Relaxed point defects in Zn2Ge5N8 (P-42m)

Each is one defect in a periodic cell, named by the atoms that it adds and removes. Nearby atoms may have rearranged, and its site needn't be the most stable one. Unless it was free, the lattice is the bulk crystal's, which may come from another functional.

One interstitial N atom (Ge25N41Zn10, charge +4, atomic moments summing to 0.8 μB), loosely relaxed in r2SCAN:
76
Lattice="8.76 4.38 0 4.38 -8.76 0 4.38 0 -9.0143" pbc="T T T"
Ge 6.641 -2.253 -8.903
N 4.589 -0.201 -8.827
N 9.745 -7.958 -8.063
N 12.34 3.398 -8.067
N 11.894 -5.623 -7.906
N 7.621 -5.527 -7.916
N 5.542 -3.297 -7.864
N 9.888 -3.255 -7.915
N 14.252 -3.244 -7.929
N 7.688 -1.149 -7.868
N 12.018 -1.131 -7.912
N 10.021 1.24 -7.901
Ge 10.919 -4.4 -6.878
Ge 10.987 0.006 -6.867
Ge 8.77 2.192 -6.906
Ge 8.676 -6.578 -6.829
Ge 6.596 -4.416 -6.794
Ge 15.302 -4.293 -6.841
Ge 4.491 -2.251 -6.765
Ge 8.818 -2.212 -6.809
Ge 13.112 -2.193 -6.843
Ge 6.653 -0.097 -6.766
N 9.877 3.302 -5.861
N 7.674 -7.702 -5.753
N 9.832 -5.541 -5.835
N 7.706 -3.315 -5.76
N 12.041 -3.34 -5.806
N 14.207 -1.101 -5.761
N 9.861 -1.032 -5.783
N 7.686 1.101 -5.82
N 12.059 1.128 -5.794
N 5.482 -1.085 -5.712
Zn 6.554 -6.554 -4.478
Zn 4.381 -4.362 -4.509
Zn 8.76 -4.428 -4.512
Zn 13.148 -4.38 -4.55
Zn 6.61 -2.225 -4.46
Zn 10.949 -2.185 -4.539
Zn 4.368 -0.003 -4.461
Zn 8.771 0.019 -4.505
Zn 6.563 2.167 -4.516
Zn 10.947 2.223 -4.523
N 12.062 -5.435 -3.259
N 9.827 -3.29 -3.281
N 12.021 -1.043 -3.262
N 5.421 -7.686 -3.23
N 7.672 -5.465 -3.22
N 5.435 -3.292 -3.221
N 3.234 -1.075 -3.182
N 7.695 -1.059 -3.25
N 5.466 1.082 -3.228
N 9.835 1.165 -3.22
Ge 8.777 -6.554 -2.175
Ge 4.352 -6.511 -2.221
Ge 6.566 -4.36 -2.165
Ge 10.91 -4.36 -2.231
Ge 8.742 -2.194 -2.189
Ge 6.561 -0.026 -2.176
Ge 10.914 0.022 -2.182
Ge 2.208 0.086 -2.182
Ge 8.676 2.174 -2.204
Ge 4.381 -2.168 -2.148
N 11.95 -3.19 -1.167
N 5.47 -5.504 -1.126
N 9.911 -5.48 -1.12
N 3.172 -3.185 -1.144
N 7.631 -3.248 -1.117
N 5.508 -1.121 -1.098
N 9.872 -1.122 -1.147
N 3.28 1.125 -1.101
N 7.654 1.101 -1.118
N 0.995 -0.988 -0.788
Ge 6.549 -6.576 -0.097
Ge 6.605 2.197 -0.093
Ge 6.575 -2.191 -0.004
Ge 10.89 -2.144 -0.009

One interstitial N atom (Ge25N41Zn10, charge -2, atomic moments summing to 0.8 μB), loosely relaxed in r2SCAN:
76
Lattice="8.76 4.38 0 4.38 -8.76 0 4.38 0 -9.0143" pbc="T T T"
Ge 6.562 -2.153 -8.972
Ge 15.442 -2.19 -8.981
Ge 10.859 -6.585 -8.929
N 11.983 -5.455 -7.957
N 9.92 1.11 -8.007
N 14.263 1.057 -7.975
N 11.973 3.201 -8.016
N 9.889 -3.215 -7.907
N 14.331 -3.219 -7.904
N 11.988 -1.136 -7.917
N 9.89 -7.638 -7.751
N 7.679 -5.501 -7.843
N 7.571 -1.123 -7.798
Ge 13.039 2.081 -6.975
Ge 8.851 2.271 -6.995
Ge 10.955 -4.353 -6.853
Ge 15.414 -4.372 -6.893
Ge 13.151 -2.18 -6.877
Ge 10.875 -0.041 -6.876
Ge 8.787 -6.54 -6.755
Ge 6.566 -4.372 -6.844
Ge 8.729 -2.209 -6.835
Ge 6.56 -0.006 -6.565
N 5.234 -1.249 -5.899
N 7.896 1.226 -5.914
N 9.907 3.346 -5.854
N 7.688 -7.666 -5.752
N 7.66 -3.312 -5.754
N 12.08 -3.282 -5.793
N 9.813 -1.118 -5.772
N 14.209 -1.071 -5.786
N 11.982 1.015 -5.833
N 9.872 -5.41 -5.727
Zn 13.168 -4.4 -4.558
Zn 10.949 2.194 -4.557
Zn 6.569 -6.556 -4.498
Zn 8.751 -4.36 -4.45
Zn 10.938 -2.197 -4.495
Zn 6.551 -2.133 -4.489
Zn 4.431 0.002 -4.49
Zn 8.706 -0.019 -4.498
Zn 13.113 0.026 -4.535
Zn 6.596 2.134 -4.492
N 6.564 0.005 -4.449
N 5.455 -7.681 -3.256
N 12.126 -5.481 -3.254
N 9.884 1.055 -3.261
N 7.585 -5.379 -3.199
N 9.924 -3.368 -3.193
N 5.401 -3.278 -3.235
N 3.263 -1.06 -3.248
N 12.064 -1.076 -3.241
N 7.897 -1.269 -3.099
N 5.234 1.255 -3.094
Ge 6.571 -0.009 -2.442
Ge 4.385 -6.571 -2.185
Ge 11.022 -4.439 -2.157
Ge 4.344 -2.152 -2.176
Ge 2.182 0.02 -2.161
Ge 8.81 2.158 -2.198
Ge 8.626 -6.454 -2.057
Ge 6.492 -4.329 -2.13
Ge 10.963 -0.002 -2.149
Ge 8.877 -2.305 -2.042
N 7.624 1.092 -1.256
N 5.534 -1.105 -1.211
N 5.459 -5.515 -1.087
N 9.886 -5.46 -1.075
N 12.07 -3.271 -1.107
N 3.235 -3.21 -1.098
N 9.992 -1.167 -1.053
N 1.138 -1.136 -1.119
N 7.617 -3.298 -1.043
N 3.147 1.167 -1.046
Ge 6.579 2.123 -0.125
Ge 6.549 -2.15 -0.046

One interstitial Ge atom (Ge26N40Zn10, charge +4), loosely relaxed in r2SCAN:
76
Lattice="8.76 4.38 0 4.38 -8.76 0 4.38 0 -9.0143" pbc="T T T"
Ge 10.862 -6.496 -8.957
Ge 11.001 -2.245 -8.955
Ge 15.311 -2.184 -9.009
Ge 8.741 0.004 -9.009
N 9.85 -7.619 -7.896
N 7.61 -5.501 -7.904
N 11.986 -5.487 -7.892
N 9.874 -3.257 -7.895
N 5.516 -3.217 -7.869
N 14.252 -3.247 -7.903
N 7.643 -1.082 -7.946
N 12.012 -1.126 -7.891
N 9.83 1.096 -7.949
N 11.961 3.227 -7.869
Ge 8.71 -6.548 -6.828
Ge 6.556 -4.39 -6.846
Ge 10.932 -4.37 -6.802
Ge 15.307 -4.357 -6.846
Ge 8.786 -2.249 -6.779
Ge 13.153 -2.197 -6.826
Ge 11.002 -0.045 -6.777
Ge 6.477 0.061 -6.777
Ge 13.12 2.195 -6.842
Ge 8.697 2.264 -6.779
N 7.66 -7.684 -5.771
N 9.81 -5.453 -5.767
N 7.645 -3.282 -5.78
N 12.049 -3.286 -5.765
N 5.448 -1.088 -5.776
N 9.816 -1.069 -5.771
N 14.207 -1.062 -5.769
N 7.664 1.082 -5.769
N 12.035 1.099 -5.775
N 9.835 3.298 -5.778
Zn 6.548 -6.568 -4.52
Zn 10.926 -6.533 -4.5
Zn 8.733 -4.366 -4.501
Zn 13.123 -4.366 -4.502
Zn 6.553 -2.183 -4.501
Zn 10.947 -2.192 -4.481
Zn 4.351 0.006 -4.512
Zn 8.742 0.001 -4.492
Zn 13.126 -0.007 -4.503
Zn 10.915 2.184 -4.503
N 5.454 -7.66 -3.227
N 7.645 -5.461 -3.229
N 12.04 -5.444 -3.238
N 5.451 -3.285 -3.23
N 9.807 -3.291 -3.237
N 3.287 -1.072 -3.23
N 7.647 -1.085 -3.223
N 12.052 -1.071 -3.232
N 5.432 1.079 -3.233
N 9.822 1.081 -3.235
Ge 4.346 -6.567 -2.16
Ge 8.789 -6.492 -2.226
Ge 6.549 -4.373 -2.165
Ge 10.945 -4.34 -2.178
Ge 4.307 -2.26 -2.222
Ge 8.756 -2.178 -2.158
Ge 2.106 -0.038 -2.225
Ge 10.915 -0.025 -2.174
Ge 6.614 0.054 -2.22
Ge 8.74 2.2 -2.196
N 5.516 -5.528 -1.135
N 9.871 -5.479 -1.114
N 3.227 -3.269 -1.107
N 7.581 -3.215 -1.136
N 11.995 -3.242 -1.102
N 5.452 -1.089 -1.056
N 9.865 -1.124 -1.099
N 3.27 1.101 -1.052
N 7.624 1.143 -1.107
N 9.858 3.256 -1.106
Ge 2.107 -2.255 -0.047
Ge 6.608 2.267 -0.048

One interstitial Ge atom (Ge26N40Zn10, charge +2), loosely relaxed in r2SCAN:
76
Lattice="8.76 4.38 0 4.38 -8.76 0 4.38 0 -9.0143" pbc="T T T"
Ge 10.959 -2.185 -8.985
Ge 6.569 -2.194 -8.933
Ge 15.332 -2.206 -8.936
Ge 8.514 -8.516 -8.739
N 10.07 -7.641 -7.884
N 7.636 -5.468 -7.89
N 12.043 -5.487 -7.852
N 5.508 -3.276 -7.871
N 9.908 -3.255 -7.879
N 14.209 -3.242 -7.877
N 7.663 -1.159 -7.863
N 11.992 -1.114 -7.867
N 9.861 1.111 -7.855
N 12.004 3.09 -7.895
Ge 8.715 -6.581 -6.836
Ge 6.58 -4.385 -6.809
Ge 10.952 -4.376 -6.816
Ge 15.332 -4.311 -6.83
Ge 8.789 -2.223 -6.807
Ge 13.107 -2.174 -6.808
Ge 6.693 -0.043 -6.752
Ge 10.931 -0.013 -6.804
Ge 13.168 2.09 -6.758
Ge 8.784 2.211 -6.804
N 9.839 -5.495 -5.79
N 5.461 -1.082 -5.767
N 14.216 -1.077 -5.75
N 9.885 3.317 -5.772
N 7.687 -7.679 -5.703
N 7.677 -3.301 -5.748
N 12.047 -3.298 -5.734
N 9.831 -1.082 -5.735
N 7.724 1.094 -5.721
N 12.032 1.069 -5.719
Zn 6.574 -6.552 -4.483
Zn 4.39 -4.374 -4.475
Zn 8.752 -4.405 -4.52
Zn 13.154 -4.381 -4.508
Zn 6.584 -2.206 -4.465
Zn 10.944 -2.183 -4.477
Zn 4.367 -0.032 -4.471
Zn 6.555 2.164 -4.51
Zn 10.939 2.209 -4.468
Zn 8.79 0.005 -4.445
N 12.073 -5.486 -3.254
N 5.468 -7.684 -3.23
N 7.682 -5.449 -3.221
N 5.444 -3.289 -3.196
N 9.816 -3.307 -3.246
N 3.267 -1.084 -3.168
N 7.704 -1.098 -3.218
N 12.044 -1.045 -3.211
N 5.471 1.053 -3.24
N 9.85 1.112 -3.163
Ge 10.899 -4.43 -2.265
Ge 8.773 -6.581 -2.203
Ge 4.422 -6.506 -2.237
Ge 6.586 -4.355 -2.151
Ge 6.57 -0.04 -2.176
Ge 4.374 -2.181 -2.116
Ge 8.768 -2.206 -2.135
Ge 2.203 0.042 -2.148
Ge 10.94 0.003 -2.108
Ge 8.715 2.171 -2.149
N 12.007 -3.263 -1.245
N 5.534 -5.518 -1.097
N 9.908 -5.539 -1.122
N 3.192 -3.194 -1.081
N 7.636 -3.249 -1.081
N 9.93 -1.183 -1.09
N 5.518 -1.132 -1.086
N 3.291 1.137 -1.11
N 7.624 1.084 -1.107
N 1.005 -1.004 -0.95
Ge 6.695 -6.502 -0.014
Ge 6.501 2.067 -0.023

One interstitial Ge atom (Ge26N40Zn10, charge +3, atomic moments summing to 0.7 μB), loosely relaxed in r2SCAN:
76
Lattice="8.76 4.38 0 4.38 -8.76 0 4.38 0 -9.0143" pbc="T T T"
Ge 10.95 -2.191 -8.987
Ge 4.379 0 -8.981
Ge 6.638 -2.255 -8.935
Ge 15.267 -2.129 -8.934
N 9.868 -7.663 -7.915
N 7.627 -5.492 -7.869
N 5.514 -3.268 -7.869
N 9.896 -3.257 -7.879
N 14.244 -3.241 -7.869
N 7.658 -1.142 -7.87
N 12.005 -1.125 -7.882
N 12.037 3.278 -7.916
N 11.989 -5.534 -7.847
N 9.911 1.151 -7.848
Ge 8.72 -6.506 -6.759
Ge 6.572 -4.379 -6.779
Ge 10.951 -4.366 -6.819
Ge 15.26 -4.328 -6.76
Ge 4.423 -2.255 -6.755
Ge 8.794 -2.208 -6.803
Ge 13.109 -2.169 -6.805
Ge 6.644 -0.055 -6.757
Ge 10.953 -0.015 -6.822
Ge 8.761 2.188 -6.817
N 9.858 -5.467 -5.75
N 7.679 1.09 -5.751
N 12.045 1.086 -5.752
N 9.845 3.289 -5.75
N 7.681 -7.681 -5.744
N 7.691 -3.297 -5.742
N 12.058 -3.303 -5.747
N 5.462 -1.083 -5.743
N 9.846 -1.071 -5.746
N 14.211 -1.08 -5.741
Zn 6.565 -6.546 -4.476
Zn 4.379 -4.375 -4.476
Zn 8.764 -4.375 -4.478
Zn 13.128 -4.376 -4.488
Zn 6.591 -2.204 -4.459
Zn 10.949 -2.19 -4.493
Zn 4.38 -0.005 -4.477
Zn 8.763 -0.014 -4.481
Zn 6.557 2.169 -4.483
Zn 10.949 2.189 -4.478
N 5.455 -7.689 -3.212
N 7.679 -5.452 -3.218
N 12.064 -5.463 -3.217
N 5.452 -3.298 -3.214
N 9.85 -3.285 -3.207
N 3.293 -1.097 -3.207
N 7.69 -1.081 -3.212
N 12.048 -1.086 -3.209
N 5.461 1.068 -3.217
N 9.852 1.081 -3.212
Ge 8.76 -6.57 -2.179
Ge 4.43 -6.5 -2.202
Ge 10.888 -4.423 -2.204
Ge 6.589 -4.348 -2.157
Ge 2.255 0.04 -2.2
Ge 6.553 -0.035 -2.155
Ge 8.708 2.114 -2.203
Ge 4.393 -2.189 -2.139
Ge 8.747 -2.194 -2.139
Ge 10.949 -0.003 -2.146
N 5.519 -5.485 -1.092
N 9.875 -5.516 -1.089
N 3.224 -3.23 -1.115
N 7.636 -3.247 -1.079
N 9.915 -1.155 -1.111
N 5.503 -1.136 -1.079
N 3.267 1.134 -1.087
N 7.623 1.099 -1.089
N 12.045 -3.278 -1.042
N 1.097 -1.104 -1.041
Ge 6.633 -6.503 -0.023
Ge 6.509 2.12 -0.023

N in place of one Zn atom (Ge25N41Zn9, charge +1, atomic moments summing to 1.6 μB), loosely relaxed in r2SCAN:
75
Lattice="8.76 4.38 0 4.38 -8.76 0 4.38 0 -9.0143" pbc="T T T"
Ge 10.911 -6.546 -8.974
Ge 10.982 -2.223 -8.974
N 9.87 -7.63 -7.888
N 7.623 -5.517 -7.906
N 11.996 -5.513 -7.875
N 9.891 -3.259 -7.885
N 14.267 -3.257 -7.909
N 5.507 -3.235 -7.92
N 7.617 -1.121 -7.897
N 12.019 -1.135 -7.887
N 9.889 1.125 -7.892
N 11.996 3.237 -7.92
Ge 6.565 -4.377 -6.858
Ge 8.739 -6.586 -6.827
Ge 10.938 -4.388 -6.815
Ge 15.335 -4.387 -6.848
Ge 8.756 -2.187 -6.847
Ge 13.149 -2.198 -6.836
Ge 6.552 0.009 -6.832
Ge 10.956 -0.002 -6.838
Ge 8.755 2.184 -6.833
Ge 13.134 2.202 -6.848
N 7.637 -7.666 -5.783
N 9.815 -5.473 -5.76
N 7.672 -3.298 -5.788
N 12.056 -3.3 -5.77
N 5.482 -1.11 -5.785
N 9.84 -1.08 -5.779
N 14.222 -1.074 -5.781
N 7.668 1.075 -5.763
N 12.069 1.088 -5.776
N 9.842 3.301 -5.773
Zn 6.563 -6.591 -4.518
Zn 4.387 -4.382 -4.516
Zn 8.731 -4.376 -4.512
Zn 13.11 -4.402 -4.512
Zn 6.563 -2.175 -4.516
Zn 10.947 -2.189 -4.509
Zn 8.784 0.013 -4.513
Zn 6.49 2.123 -4.522
Zn 11.014 2.252 -4.532
N 4.387 -0.016 -3.963
N 12 -5.512 -3.271
N 3.499 -0.878 -3.255
N 5.255 0.865 -3.252
N 9.891 1.13 -3.271
N 5.425 -7.68 -3.246
N 7.656 -5.466 -3.24
N 5.473 -3.301 -3.24
N 9.83 -3.31 -3.247
N 7.705 -1.084 -3.246
N 12.061 -1.069 -3.244
Ge 4.357 -6.563 -2.167
Ge 6.565 -4.383 -2.158
Ge 10.935 -4.391 -2.19
Ge 8.775 -2.2 -2.167
Ge 10.955 0.01 -2.188
Ge 8.755 2.19 -2.213
Ge 8.678 -6.56 -2.137
Ge 4.453 -2.208 -2.134
Ge 6.601 -0.078 -2.139
Ge 2.152 0.074 -2.144
N 9.892 -5.569 -1.163
N 3.236 -3.195 -1.16
N 1.154 -1.142 -1.174
N 7.595 1.141 -1.17
N 5.497 -5.512 -1.115
N 7.636 -3.254 -1.116
N 11.988 -3.261 -1.131
N 5.54 -1.153 -1.066
N 9.903 -1.123 -1.129
N 3.212 1.146 -1.067
Ge 2.19 -2.17 -0.001
Ge 10.945 -2.195 -0.002
Ge 6.556 2.171 0

N in place of one Zn atom (Ge25N41Zn9, charge +3), loosely relaxed in r2SCAN:
75
Lattice="8.76 4.38 0 4.38 -8.76 0 4.38 0 -9.0143" pbc="T T T"
Ge 10.942 -6.627 -8.989
Ge 10.955 -2.195 -8.988
Ge 6.541 -2.084 -8.994
N 7.604 -5.509 -7.877
N 11.983 -5.544 -7.898
N 14.288 -3.253 -7.89
N 9.852 -3.229 -7.903
N 12.014 -1.122 -7.909
N 9.891 1.119 -7.893
N 11.999 3.243 -7.901
N 9.859 -7.657 -7.842
N 5.496 -3.12 -7.823
N 7.521 -1.088 -7.762
Ge 10.93 -4.373 -6.864
Ge 13.13 -2.195 -6.852
Ge 8.748 -6.548 -6.822
Ge 6.54 -4.358 -6.838
Ge 15.319 -4.392 -6.837
Ge 8.746 -2.17 -6.816
Ge 10.944 -0.02 -6.842
Ge 8.764 2.194 -6.848
Ge 13.045 2.2 -6.774
Ge 6.545 0.09 -6.712
N 9.811 -5.431 -5.774
N 7.637 -3.272 -5.762
N 12.04 -3.299 -5.8
N 9.843 -1.083 -5.766
N 14.21 -1.08 -5.789
N 9.836 3.302 -5.774
N 7.677 -7.69 -5.727
N 12.045 1.047 -5.742
N 7.709 1.115 -5.717
N 5.28 -0.905 -5.341
Zn 6.548 -6.57 -4.527
Zn 10.912 -6.553 -4.549
Zn 8.737 -4.357 -4.501
Zn 13.09 -4.39 -4.537
Zn 10.953 -2.191 -4.498
Zn 8.811 0.01 -4.494
Zn 13.145 -0.034 -4.491
Zn 10.957 2.205 -4.548
Zn 6.61 -2.239 -4.427
N 4.526 -0.152 -4.291
N 3.579 -0.93 -3.511
N 5.302 0.789 -3.513
N 7.666 -5.476 -3.252
N 12.01 -5.491 -3.272
N 14.182 -3.298 -3.287
N 9.896 1.121 -3.25
N 5.489 -3.354 -3.211
N 9.834 -3.307 -3.231
N 7.743 -1.104 -3.242
N 12.061 -1.077 -3.21
Ge 2.187 0.067 -2.253
Ge 4.362 -6.588 -2.157
Ge 8.689 -6.611 -2.21
Ge 10.934 -4.396 -2.186
Ge 4.468 -2.225 -2.162
Ge 6.622 -0.091 -2.189
Ge 10.961 0.014 -2.159
Ge 8.758 2.201 -2.231
Ge 6.588 -4.424 -2.115
Ge 8.796 -2.206 -2.134
N 9.888 -5.625 -1.209
N 1.181 -1.104 -1.232
N 7.586 1.138 -1.204
N 5.519 -5.571 -1.093
N 11.994 -3.283 -1.112
N 7.629 -3.247 -1.094
N 3.22 -3.13 -1.141
N 5.523 -1.124 -1.117
N 9.906 -1.109 -1.091
N 3.252 1.075 -1.131
Ge 10.959 -2.199 0
Ge 6.555 2.15 -0.007

N in place of one Zn atom (Ge25N41Zn9, charge -1), loosely relaxed in r2SCAN:
75
Lattice="8.76 4.38 0 4.38 -8.76 0 4.38 0 -9.0143" pbc="T T T"
Ge 6.608 -2.22 -9.001
Ge 15.316 -2.138 -9.005
N 9.856 -7.65 -7.956
N 12.002 -5.481 -7.985
N 7.639 -5.502 -7.865
N 5.556 -3.256 -7.852
N 9.892 -3.214 -7.883
N 14.28 -3.212 -7.881
N 7.633 -1.149 -7.861
N 11.994 -1.135 -7.864
N 9.904 1.129 -7.909
N 12.01 3.234 -7.889
Ge 8.744 -6.634 -6.867
Ge 10.992 -4.365 -6.895
Ge 6.507 -0.019 -6.888
Ge 8.758 2.243 -6.934
Ge 6.599 -4.387 -6.792
Ge 15.326 -4.384 -6.849
Ge 8.772 -2.181 -6.805
Ge 13.142 -2.18 -6.816
Ge 10.932 0.011 -6.831
Ge 13.139 2.175 -6.835
N 10.022 -5.63 -5.854
N 7.512 1.263 -5.886
N 7.682 -7.711 -5.771
N 12.04 -3.283 -5.772
N 5.46 -1.099 -5.767
N 12.052 1.079 -5.767
N 9.818 3.306 -5.808
N 7.775 -3.369 -5.726
N 14.231 -1.083 -5.744
N 9.771 -0.998 -5.736
N 11.18 -6.364 -5.205
Zn 6.574 -6.604 -4.477
Zn 8.908 -4.528 -4.496
Zn 13.003 -4.504 -4.509
Zn 4.375 -4.379 -4.496
Zn 6.607 -2.209 -4.504
Zn 10.909 -2.175 -4.501
Zn 4.433 0.035 -4.471
Zn 8.614 0.148 -4.523
Zn 10.92 2.207 -4.508
N 5.44 -7.702 -3.249
N 7.707 -5.478 -3.231
N 5.47 -3.303 -3.245
N 9.848 -3.317 -3.219
N 3.288 -1.093 -3.242
N 7.67 -1.055 -3.246
N 12.042 -1.077 -3.247
N 9.804 1.102 -3.241
N 5.404 1.033 -3.137
N 12.137 -5.366 -3.029
Ge 4.366 -6.581 -2.181
Ge 6.591 -4.384 -2.183
Ge 4.384 -2.188 -2.174
Ge 8.756 -2.178 -2.191
Ge 2.174 -0.012 -2.161
Ge 6.55 0.026 -2.162
Ge 10.926 0.013 -2.193
Ge 8.779 -6.599 -2.139
Ge 10.956 -4.385 -2.102
Ge 8.745 2.207 -2.117
N 5.499 -5.497 -1.142
N 9.871 -5.509 -1.056
N 3.256 -3.273 -1.129
N 7.628 -3.231 -1.125
N 11.988 -3.186 -1.073
N 1.179 -1.164 -1.066
N 5.517 -1.155 -1.107
N 9.871 -1.109 -1.124
N 3.212 1.127 -1.098
N 7.647 1.096 -1.069
Ge 6.538 -6.566 -0.029
Ge 6.574 -2.179 0.001
Ge 6.586 2.179 -0.007

N in place of one Zn atom (Ge25N41Zn9, charge -3), relaxed in r2SCAN:
75
Lattice="8.76 4.38 0 4.38 -8.76 0 4.38 0 -9.0143" pbc="T T T"
Ge 6.6 -2.265 -9.013
Ge 10.893 -2.167 -9.005
Ge 15.304 -2.163 -9.005
N 9.846 -7.665 -7.962
N 7.592 -5.507 -7.903
N 11.99 -5.509 -7.946
N 5.52 -3.282 -7.878
N 9.878 -3.235 -7.893
N 14.263 -3.24 -7.918
N 7.621 -1.206 -7.909
N 11.986 -1.122 -7.911
N 9.921 1.138 -7.924
N 12.037 3.245 -7.924
Ge 8.771 -6.569 -6.871
Ge 15.337 -4.386 -6.887
Ge 13.119 -2.196 -6.871
Ge 6.573 -0.001 -6.897
Ge 8.726 2.172 -6.878
Ge 13.141 2.181 -6.853
Ge 6.588 -4.39 -6.805
Ge 10.926 -4.419 -6.846
Ge 8.757 -2.204 -6.809
Ge 10.922 -0.001 -6.844
N 9.785 -5.455 -5.888
N 7.693 1.022 -5.93
N 9.86 3.291 -5.866
N 7.667 -7.684 -5.81
N 12.058 -3.299 -5.837
N 5.457 -1.082 -5.803
N 9.831 -1.077 -5.751
N 14.212 -1.105 -5.776
N 12.06 1.069 -5.785
N 7.69 -3.321 -5.727
Zn 6.572 -6.6 -4.498
Zn 8.911 -4.491 -4.464
Zn 13.131 -4.419 -4.541
Zn 10.925 -2.264 -4.503
Zn 6.576 -2.171 -4.51
Zn 13.128 -0.023 -4.516
Zn 4.428 0.059 -4.527
Zn 8.659 0.138 -4.517
Zn 10.896 2.19 -4.521
N 11.413 -5.056 -3.609
N 8.03 2.678 -3.644
N 5.45 -3.309 -3.257
N 12.112 -1.173 -3.257
N 3.299 -1.099 -3.271
N 5.458 -7.756 -3.235
N 7.663 -5.462 -3.225
N 9.674 -3.152 -3.195
N 7.604 -0.991 -3.244
N 9.975 0.929 -3.248
N 5.374 1.086 -3.196
Ge 4.383 -6.659 -2.168
Ge 8.757 -6.575 -2.159
Ge 6.559 -4.378 -2.174
Ge 10.771 -4.283 -2.151
Ge 4.379 -2.189 -2.188
Ge 8.658 -2.069 -2.154
Ge 2.195 -0.056 -2.163
Ge 11.033 -0.091 -2.182
Ge 6.502 0.088 -2.193
Ge 8.853 2.038 -2.204
N 5.497 -5.539 -1.141
N 3.291 -3.295 -1.129
N 7.573 -3.204 -1.113
N 11.96 -3.244 -1.083
N 1.165 -1.216 -1.107
N 5.486 -1.127 -1.132
N 9.884 -1.1 -1.099
N 3.206 1.12 -1.115
N 7.63 1.11 -1.089
N 9.831 -5.503 -1.039
Ge 6.547 -6.584 -0.006
Ge 6.588 2.198 -0.017

N in place of one Zn atom (Ge25N41Zn9, charge +2, atomic moments summing to 0.8 μB), loosely relaxed in r2SCAN:
75
Lattice="8.76 4.38 0 4.38 -8.76 0 4.38 0 -9.0143" pbc="T T T"
Ge 10.951 -6.636 -8.994
Ge 10.959 -2.204 -8.99
Ge 6.541 -2.083 -8.991
N 7.598 -5.476 -7.909
N 11.987 -5.548 -7.898
N 9.858 -3.23 -7.896
N 14.256 -3.247 -7.925
N 12.008 -1.123 -7.906
N 9.892 1.118 -7.893
N 11.988 3.245 -7.904
N 9.865 -7.652 -7.847
N 5.486 -3.1 -7.812
N 7.515 -1.082 -7.754
Ge 10.929 -4.381 -6.861
Ge 15.306 -4.368 -6.863
Ge 13.13 -2.191 -6.857
Ge 8.728 -6.539 -6.848
Ge 6.534 -4.348 -6.844
Ge 8.742 -2.17 -6.814
Ge 10.946 -0.016 -6.84
Ge 8.765 2.191 -6.843
Ge 13.045 2.232 -6.752
Ge 6.521 0.087 -6.693
N 7.631 -7.645 -5.816
N 9.809 -5.442 -5.783
N 7.64 -3.276 -5.763
N 12.041 -3.299 -5.8
N 9.843 -1.081 -5.764
N 14.202 -1.069 -5.795
N 9.839 3.308 -5.784
N 7.704 1.115 -5.714
N 12.042 1.056 -5.739
N 5.289 -0.915 -5.321
Zn 6.555 -6.575 -4.545
Zn 10.897 -6.563 -4.538
Zn 8.737 -4.366 -4.508
Zn 13.095 -4.392 -4.539
Zn 10.954 -2.192 -4.497
Zn 8.806 0.01 -4.489
Zn 13.144 -0.028 -4.49
Zn 10.964 2.223 -4.541
Zn 6.603 -2.24 -4.428
N 4.531 -0.153 -4.249
N 3.594 -0.957 -3.461
N 5.334 0.776 -3.458
N 7.673 -5.49 -3.256
N 12.013 -5.492 -3.271
N 14.192 -3.301 -3.29
N 9.898 1.124 -3.252
N 5.488 -3.364 -3.203
N 9.837 -3.315 -3.233
N 7.746 -1.109 -3.237
N 12.063 -1.079 -3.209
Ge 2.204 0.052 -2.266
Ge 4.367 -6.594 -2.159
Ge 8.708 -6.631 -2.225
Ge 10.935 -4.4 -2.183
Ge 4.464 -2.223 -2.156
Ge 6.623 -0.091 -2.181
Ge 10.965 0.02 -2.155
Ge 8.761 2.199 -2.223
Ge 6.595 -4.432 -2.122
Ge 8.793 -2.211 -2.139
N 9.892 -5.634 -1.211
N 1.183 -1.1 -1.23
N 7.604 1.132 -1.192
N 5.527 -5.578 -1.096
N 7.634 -3.258 -1.097
N 11.987 -3.275 -1.112
N 3.22 -3.137 -1.129
N 5.53 -1.133 -1.101
N 9.9 -1.106 -1.103
N 3.258 1.071 -1.137
Ge 10.948 -2.183 -0.003
Ge 6.564 2.145 -0.009
